Relaxed surfaces of CoNi3Be4 (Im-3m)

Miller indices refer to the conventional cell with roughly a = 5.2 Å. A slab's termination, or an adsorbate's site, needn't be the most stable one. Unless it was free, the lattice is the bulk crystal's, which may come from another functional.

A (110) slab (12 Be, 3 Co and 9 Ni atoms), relaxed in r2SCAN with the first 8 atoms held:
24
Lattice="4.4682 0 0 -1.4894 4.2127 0 0 0 23.1407" pbc="T T F"
Co 0 0 10.658
Be 2.234 0 10.658
Be -0.745 2.106 10.658
Ni 1.489 2.106 10.658
Be 0.745 1.053 12.482
Ni 2.979 1.053 12.482
Ni 0 3.16 12.482
Be 2.234 3.16 12.482
Ni 0 0 7.048
Be 2.234 0 7.012
Be -0.745 2.106 7.012
Co 1.489 2.106 7.073
Be 0.736 1.041 8.834
Ni 2.973 1.058 8.839
Ni 0.006 3.155 8.839
Be 2.243 3.172 8.834
Ni 0 0 14.299
Be 2.234 0 14.303
Be -0.745 2.106 14.303
Co 1.489 2.106 14.303
Ni 3.003 1.036 16.079
Be 0.773 1.094 16.109
Be 2.205 3.119 16.109
Ni -0.024 3.177 16.079

A (100) slab (16 Be, 4 Co and 12 Ni atoms), relaxed in r2SCAN with the first 16 atoms held:
32
Lattice="5.1595 0 0 0 5.1595 0 0 0 23.0491" pbc="T T F"
Co 0 0 9.59
Ni 2.58 0 9.59
Ni 0 2.58 9.59
Ni 2.58 2.58 9.59
Be 1.29 1.29 10.88
Be 3.87 1.29 10.88
Be 1.29 3.87 10.88
Be 3.87 3.87 10.88
Ni 0 0 12.169
Ni 2.58 0 12.169
Ni 0 2.58 12.169
Co 2.58 2.58 12.169
Be 1.29 1.29 13.459
Be 3.87 1.29 13.459
Be 1.29 3.87 13.459
Be 3.87 3.87 13.459
Ni 0 0 7.048
Ni 2.58 0 7.049
Ni 0 2.58 7.049
Co 2.58 2.58 7.082
Be 1.287 1.287 8.277
Be 3.873 1.287 8.277
Be 1.287 3.873 8.277
Be 3.873 3.873 8.277
Co 0 0 14.778
Ni 2.58 0 14.78
Ni 0 2.58 14.78
Ni 2.58 2.58 14.819
Be 1.264 1.264 15.907
Be 3.895 1.264 15.907
Be 1.264 3.895 15.907
Be 3.895 3.895 15.907

A (310) slab (28 Be, 7 Co and 21 Ni atoms), relaxed in r2SCAN with the first 24 atoms held:
56
Lattice="5.1595 0 0 -2.5797 8.1578 0 0 0 24.6252" pbc="T T F"
Ni 0 0.816 10.273
Ni 2.58 0.816 10.273
Be -1.29 4.895 10.273
Be 1.29 4.895 10.273
Co 0 3.263 11.089
Ni 2.58 3.263 11.089
Be -1.29 7.342 11.089
Be 1.29 7.342 11.089
Be 1.29 1.632 11.905
Be 3.87 1.632 11.905
Ni 0 5.71 11.905
Ni 2.58 5.71 11.905
Ni 0 0 12.72
Co 2.58 0 12.72
Be -1.29 4.079 12.72
Be 1.29 4.079 12.72
Ni 0 2.447 13.536
Ni 2.58 2.447 13.536
Be -1.29 6.526 13.536
Be 1.29 6.526 13.536
Be 1.29 0.816 14.352
Be 3.87 0.816 14.352
Ni 0 4.895 14.352
Co 2.58 4.895 14.352
Ni 0 7.445 7.122
Ni 2.58 7.45 7.113
Be 1.319 3.17 7.154
Be 3.84 3.17 7.154
Ni 0 1.628 7.794
Co 2.58 1.608 7.826
Be -1.313 5.762 7.803
Be 1.313 5.762 7.803
Ni 0 4.132 8.57
Ni 2.58 4.123 8.6
Be 1.282 0.007 8.688
Be 3.877 0.007 8.688
Be 1.282 2.452 9.414
Be 3.877 2.452 9.414
Ni 0 6.512 9.455
Co 2.58 6.516 9.459
Be 1.295 3.273 15.221
Be 3.865 3.273 15.221
Ni 0 7.355 15.181
Ni 2.58 7.354 15.167
Be -1.312 5.686 15.938
Be 1.312 5.686 15.938
Co 0 1.596 16.01
Ni 2.58 1.582 16.03
Ni 0 4.107 16.847
Ni 2.58 4.07 16.857
Be -1.318 8.144 16.851
Be 1.318 8.144 16.851
Be 1.258 2.481 17.458
Be 3.902 2.481 17.458
Co 0 6.434 17.472
Ni 2.58 6.442 17.512

A (211) slab (20 Be, 5 Co and 15 Ni atoms), relaxed in r2SCAN with the first 16 atoms held:
40
Lattice="4.4682 0 0 0 7.2966 0 0 0 23.4985" pbc="T T F"
Be 0.745 1.824 10.17
Ni 2.979 1.824 10.17
Be 0.745 5.472 10.17
Ni 2.979 5.472 10.17
Co 1.489 0 11.223
Be 3.724 0 11.223
Ni 1.489 3.648 11.223
Be 3.724 3.648 11.223
Ni 0 1.824 12.276
Be 2.234 1.824 12.276
Ni 0 5.472 12.276
Be 2.234 5.472 12.276
Be 0.745 0 13.329
Ni 2.979 0 13.329
Be 0.745 3.648 13.329
Co 2.979 3.648 13.329
Be 0.654 0 7.11
Co 2.909 0 7.126
Ni 2.9 3.648 7.122
Be 0.668 3.648 7.164
Ni 1.491 1.807 8.027
Be 3.765 1.836 8.016
Ni 1.491 5.49 8.027
Be 3.765 5.461 8.016
Be 2.204 0 9.138
Ni 4.446 0 9.138
Be 2.192 3.648 9.121
Co 4.448 3.648 9.143
Ni 1.499 1.823 14.364
Be 3.742 1.847 14.373
Be 3.742 5.45 14.373
Ni 1.499 5.474 14.364
Co 4.437 0 15.431
Be 2.257 3.648 15.44
Be 2.157 0 15.502
Ni 0.051 3.648 15.495
Be 0.788 1.757 16.38
Ni 3.048 1.82 16.381
Be 0.788 5.54 16.38
Ni 3.048 5.476 16.381
